Relaxed surfaces of HfPt (Cmcm)

Miller indices refer to the conventional cell with roughly a = 3.4 Å, b = 10.3 Å, c = 4.3 Å. A slab's termination, or an adsorbate's site, needn't be the most stable one. Unless it was free, the lattice is the bulk crystal's, which may come from another functional.

A (111) slab (8 Hf and 8 Pt atoms), relaxed in r2SCAN:
16
Lattice="5.4304 0 0 -1.0525 5.3492 0 0 0 23.5152" pbc="T T F"
Pt 1.434 0.004 7.637
Hf 1.387 2.769 7.712
Hf 4.039 0.54 8.226
Pt 3.972 3.254 8.271
Pt 0.397 2.04 10.072
Hf 0.356 4.798 10.199
Hf 2.987 2.557 10.716
Pt 2.963 5.33 10.869
Pt -0.691 3.879 12.646
Hf 0.338 1.302 12.799
Hf 1.917 4.412 13.316
Pt 2.929 1.82 13.443
Pt 4.783 0.606 15.244
Hf 4.716 3.32 15.289
Hf 1.938 1.091 15.803
Pt 1.891 3.856 15.878

A (111) slab with C added as an adsorbate (1 C, 16 Hf and 16 Pt atoms), relaxed in r2SCAN with the first 16 atoms held:
33
Lattice="4.3778 5.3492 0 -6.4829 5.3492 0 0 0 23.5152" pbc="T T F"
Pt -5.049 5.353 6.387
Pt 0.382 5.353 6.387
Hf 1.387 2.769 6.462
Hf 0.335 8.118 6.462
Pt -1.458 3.254 7.021
Hf -2.444 5.889 6.976
Hf 2.987 5.889 6.976
Pt -2.511 8.603 7.021
Pt 0.397 2.04 8.822
Pt -0.656 7.389 8.822
Hf -5.075 4.798 8.949
Hf 0.356 4.798 8.949
Hf -2.443 2.557 9.466
Hf -3.496 7.907 9.466
Pt -2.467 5.33 9.619
Pt 2.963 5.33 9.619
Pt -1.702 9.175 11.334
Pt -0.656 3.834 11.368
Hf 0.355 1.23 11.604
Hf -0.684 6.592 11.552
Hf -3.48 4.321 12.11
Hf 1.939 4.338 12.133
Pt -3.517 7.09 12.094
Pt 1.946 7.076 12.097
Hf -0.809 3.449 14.045
Pt -1.663 6.049 14.048
Hf -1.855 8.725 14.01
Pt -0.63 0.78 14.121
Hf 0.936 6.747 14.489
Hf -4.42 6.822 14.613
Pt -3.579 4.051 14.732
Pt 1.803 4.139 14.734
C -5.513 5.091 15.051

A (111) slab with C added as an adsorbate (1 C, 16 Hf and 16 Pt atoms), relaxed in r2SCAN with the first 16 atoms held:
33
Lattice="4.3778 5.3492 0 -6.4829 5.3492 0 0 0 23.5152" pbc="T T F"
Pt -5.049 5.353 6.387
Pt 0.382 5.353 6.387
Hf 1.387 2.769 6.462
Hf 0.335 8.118 6.462
Pt -1.458 3.254 7.021
Hf -2.444 5.889 6.976
Hf 2.987 5.889 6.976
Pt -2.511 8.603 7.021
Pt 0.397 2.04 8.822
Pt -0.656 7.389 8.822
Hf -5.075 4.798 8.949
Hf 0.356 4.798 8.949
Hf -2.443 2.557 9.466
Hf -3.496 7.907 9.466
Pt -2.467 5.33 9.619
Pt 2.963 5.33 9.619
Pt -0.673 3.855 11.357
Pt -1.75 9.219 11.386
Hf -0.725 6.649 11.535
Hf 0.334 1.265 11.584
Hf -3.526 4.373 12.089
Hf 1.906 4.383 12.14
Pt -3.551 7.141 12.101
Pt 1.875 7.153 12.129
Pt -1.706 5.965 13.932
Pt -0.669 0.714 14.032
Hf -0.733 3.43 14.015
Hf -1.863 8.72 14.193
Hf 0.833 6.586 14.505
Hf -4.487 6.509 14.594
Pt -3.556 3.952 14.692
Pt 1.711 4.125 14.778
C -3.468 8.152 15.447

A (111) slab (16 Hf and 16 Pt atoms), relaxed in r2SCAN with the first 16 atoms held:
32
Lattice="4.3778 5.3492 0 -6.4829 5.3492 0 0 0 23.5152" pbc="T T F"
Pt -5.049 5.353 6.387
Pt 0.382 5.353 6.387
Hf 1.387 2.769 6.462
Hf 0.335 8.118 6.462
Pt -1.458 3.254 7.021
Hf -2.444 5.889 6.976
Hf 2.987 5.889 6.976
Pt -2.511 8.603 7.021
Pt 0.397 2.04 8.822
Pt -0.656 7.389 8.822
Hf -5.075 4.798 8.949
Hf 0.356 4.798 8.949
Hf -2.443 2.557 9.466
Hf -3.496 7.907 9.466
Pt -2.467 5.33 9.619
Pt 2.963 5.33 9.619
Pt -0.69 3.884 11.4
Pt -1.743 9.233 11.4
Hf 0.336 1.309 11.55
Hf -0.716 6.658 11.55
Hf -3.513 4.421 12.066
Hf 1.918 4.421 12.066
Pt -3.556 7.178 12.199
Pt 1.874 7.178 12.2
Pt -0.646 0.616 13.997
Hf -0.714 3.331 14.043
Pt -1.699 5.965 13.997
Hf -1.766 8.681 14.043
Pt -3.536 3.862 14.63
Pt 1.895 3.862 14.63
Hf -4.545 6.444 14.557
Hf 0.885 6.443 14.557

A (111) slab with O added as an adsorbate (16 Hf, 1 O and 16 Pt atoms), relaxed in r2SCAN with the first 16 atoms held:
33
Lattice="4.3778 5.3492 0 -6.4829 5.3492 0 0 0 23.5152" pbc="T T F"
Pt -5.049 5.353 6.387
Pt 0.382 5.353 6.387
Hf 1.387 2.769 6.462
Hf 0.335 8.118 6.462
Pt -1.458 3.254 7.021
Hf -2.444 5.889 6.976
Hf 2.987 5.889 6.976
Pt -2.511 8.603 7.021
Pt 0.397 2.04 8.822
Pt -0.656 7.389 8.822
Hf -5.075 4.798 8.949
Hf 0.356 4.798 8.949
Hf -2.443 2.557 9.466
Hf -3.496 7.907 9.466
Pt -2.467 5.33 9.619
Pt 2.963 5.33 9.619
Pt -0.695 3.87 11.388
Pt -1.766 9.235 11.425
Hf -0.722 6.684 11.493
Hf 0.349 1.286 11.562
Hf -3.535 4.356 12.099
Hf 1.913 4.368 12.114
Pt -3.554 7.134 12.149
Pt 1.892 7.137 12.132
Pt -1.706 5.811 13.82
Pt -0.628 0.589 13.977
Hf -0.745 3.299 14.035
Hf -1.911 8.597 14.24
Hf 0.811 6.464 14.438
Hf -4.444 6.472 14.609
Pt -3.628 3.864 14.694
Pt 1.716 4.045 14.714
O -3.287 7.848 15.503

A (111) slab with F added as an adsorbate (1 F, 16 Hf and 16 Pt atoms), relaxed in r2SCAN with the first 16 atoms held:
33
Lattice="4.3778 5.3492 0 -6.4829 5.3492 0 0 0 23.5152" pbc="T T F"
Pt -5.049 5.353 6.387
Pt 0.382 5.353 6.387
Hf 1.387 2.769 6.462
Hf 0.335 8.118 6.462
Pt -1.458 3.254 7.021
Hf -2.444 5.889 6.976
Hf 2.987 5.889 6.976
Pt -2.511 8.603 7.021
Pt 0.397 2.04 8.822
Pt -0.656 7.389 8.822
Hf -5.075 4.798 8.949
Hf 0.356 4.798 8.949
Hf -2.443 2.557 9.466
Hf -3.496 7.907 9.466
Pt -2.467 5.33 9.619
Pt 2.963 5.33 9.619
Pt -0.673 3.9 11.392
Pt -1.749 9.23 11.383
Hf 0.326 1.314 11.541
Hf -0.695 6.649 11.575
Hf -3.522 4.428 12.034
Hf 1.917 4.443 12.083
Pt -3.562 7.175 12.188
Pt 1.876 7.207 12.206
Pt -0.671 0.611 13.977
Hf -0.722 3.337 14.012
Pt -1.709 5.968 14
Hf -1.781 8.669 14.01
Hf -4.565 6.443 14.532
Pt 1.894 3.842 14.619
Pt -3.557 3.87 14.556
Hf 0.856 6.433 14.831
F 0.9 6.562 16.72

A (111) slab with F added as an adsorbate (1 F, 16 Hf and 16 Pt atoms), relaxed in r2SCAN with the first 16 atoms held:
33
Lattice="4.3778 5.3492 0 -6.4829 5.3492 0 0 0 23.5152" pbc="T T F"
Pt -5.049 5.353 6.387
Pt 0.382 5.353 6.387
Hf 1.387 2.769 6.462
Hf 0.335 8.118 6.462
Pt -1.458 3.254 7.021
Hf -2.444 5.889 6.976
Hf 2.987 5.889 6.976
Pt -2.511 8.603 7.021
Pt 0.397 2.04 8.822
Pt -0.656 7.389 8.822
Hf -5.075 4.798 8.949
Hf 0.356 4.798 8.949
Hf -2.443 2.557 9.466
Hf -3.496 7.907 9.466
Pt -2.467 5.33 9.619
Pt 2.963 5.33 9.619
Pt -0.713 3.883 11.446
Pt -1.751 9.227 11.393
Hf 0.338 1.342 11.503
Hf -0.708 6.652 11.55
Hf -3.522 4.384 12.08
Hf 1.9 4.385 12.078
Pt -3.537 7.144 12.149
Pt 1.868 7.155 12.203
Pt 3.757 5.819 13.83
Pt -1.674 5.909 13.971
Hf -1.804 8.612 14.041
Hf -0.788 3.27 14.17
Hf -4.59 6.462 14.472
Hf 0.932 6.443 14.586
Pt 1.823 3.856 14.654
Pt -3.695 4.012 14.665
F -2.049 2.332 15.702

A (010) slab (6 Hf and 6 Pt atoms), relaxed in r2SCAN:
12
Lattice="3.381 0 0 0 4.2768 0 0 0 28.255" pbc="T T F"
Hf 0 1.069 7.632
Pt 1.691 3.208 8.015
Pt 1.691 1.069 9.913
Hf 0 3.208 10.428
Hf 1.691 1.069 12.665
Pt 0 3.208 13.169
Pt 0 1.069 15.086
Hf 1.691 3.208 15.59
Hf 0 1.069 17.827
Pt 1.691 3.208 18.342
Pt 1.691 1.069 20.24
Hf 0 3.208 20.623

A (010) slab (6 Hf and 6 Pt atoms), relaxed in r2SCAN:
12
Lattice="3.381 0 0 0 4.2768 0 0 0 28.57" pbc="T T F"
Pt 0 1.069 7.635
Hf 1.691 3.208 8.074
Hf 0 1.069 10.244
Pt 1.691 3.208 10.731
Pt 1.691 1.069 12.656
Hf 0 3.208 13.176
Hf 1.691 1.069 15.394
Pt 0 3.208 15.914
Pt 0 1.069 17.839
Hf 1.691 3.208 18.326
Hf 0 1.069 20.496
Pt 1.691 3.208 20.935

A (111) slab (12 Hf and 12 Pt atoms), relaxed in r2SCAN:
24
Lattice="5.4304 0 0 -1.0525 5.3492 0 0 0 28.6529" pbc="T T F"
Pt 1.415 0.019 7.648
Hf 1.39 2.784 7.706
Hf 4.019 0.55 8.231
Pt 3.968 3.263 8.275
Pt 0.412 2.032 10.051
Hf 0.356 4.792 10.215
Hf 2.996 2.569 10.739
Pt 2.963 5.347 10.865
Pt -0.683 3.958 12.647
Hf 0.344 1.381 12.778
Hf 1.929 4.457 13.322
Pt 2.944 1.873 13.448
Pt 4.759 0.498 15.205
Hf 4.722 3.263 15.331
Hf 1.929 0.989 15.875
Pt 1.903 3.762 16.006
Pt 3.688 2.373 17.788
Hf 3.654 5.151 17.914
Hf 0.864 2.928 18.438
Pt 1.86 0.338 18.602
Hf 3.684 1.82 20.422
Pt 2.682 4.456 20.378
Hf -0.17 4.935 20.947
Pt 0.858 2.351 21.005

A (110) slab (10 Hf and 10 Pt atoms), relaxed in r2SCAN:
20
Lattice="4.2768 0 0 0 5.4304 0 0 0 30.4701" pbc="T T F"
Pt 3.208 1.316 7.624
Hf 3.208 4.016 8.454
Hf 1.069 1.33 9.212
Pt 1.069 3.931 10.038
Pt 3.208 0.285 10.736
Hf 3.208 2.925 11.594
Hf 1.069 0.333 12.468
Pt 1.069 2.927 13.316
Pt 3.208 4.741 13.923
Hf 3.208 1.92 14.791
Hf 1.069 4.731 15.679
Pt 1.069 1.91 16.547
Pt 3.208 3.724 17.154
Hf 3.208 0.887 18.002
Hf 1.069 3.725 18.876
Pt 1.069 0.936 19.735
Pt 3.208 2.72 20.432
Hf 3.208 5.32 21.258
Hf 1.069 2.635 22.016
Pt 1.069 5.334 22.847

A (131) slab (14 Hf and 14 Pt atoms), relaxed in r2SCAN:
28
Lattice="5.4518 0 0 -2.3066 6.5161 0 0 0 29.587" pbc="T T F"
Pt 2.515 3.769 7.58
Hf -0.241 3.976 8.093
Hf 2.35 5.825 9.17
Pt -0.37 6.139 9.551
Pt 0.151 1.942 9.677
Hf 2.865 2.416 9.819
Hf 0.265 4.141 11.339
Pt 2.972 4.607 11.501
Pt 3.649 0.432 11.652
Hf 0.913 0.739 12.084
Hf 3.523 2.549 13.324
Pt 0.803 2.886 13.741
Pt -0.88 5.208 13.845
Hf 1.838 5.678 14.069
Hf 1.517 0.877 15.518
Pt 4.235 1.347 15.742
Pt 2.552 3.669 15.846
Hf -0.168 4.006 16.263
Hf 2.442 5.815 17.503
Pt -0.294 6.123 17.935
Pt 0.383 1.947 18.086
Hf 3.09 2.413 18.248
Hf 0.49 4.138 19.768
Pt 3.204 4.613 19.91
Pt 3.725 0.415 20.036
Hf 1.005 0.73 20.417
Hf 3.596 2.578 21.494
Pt 0.84 2.786 22.007
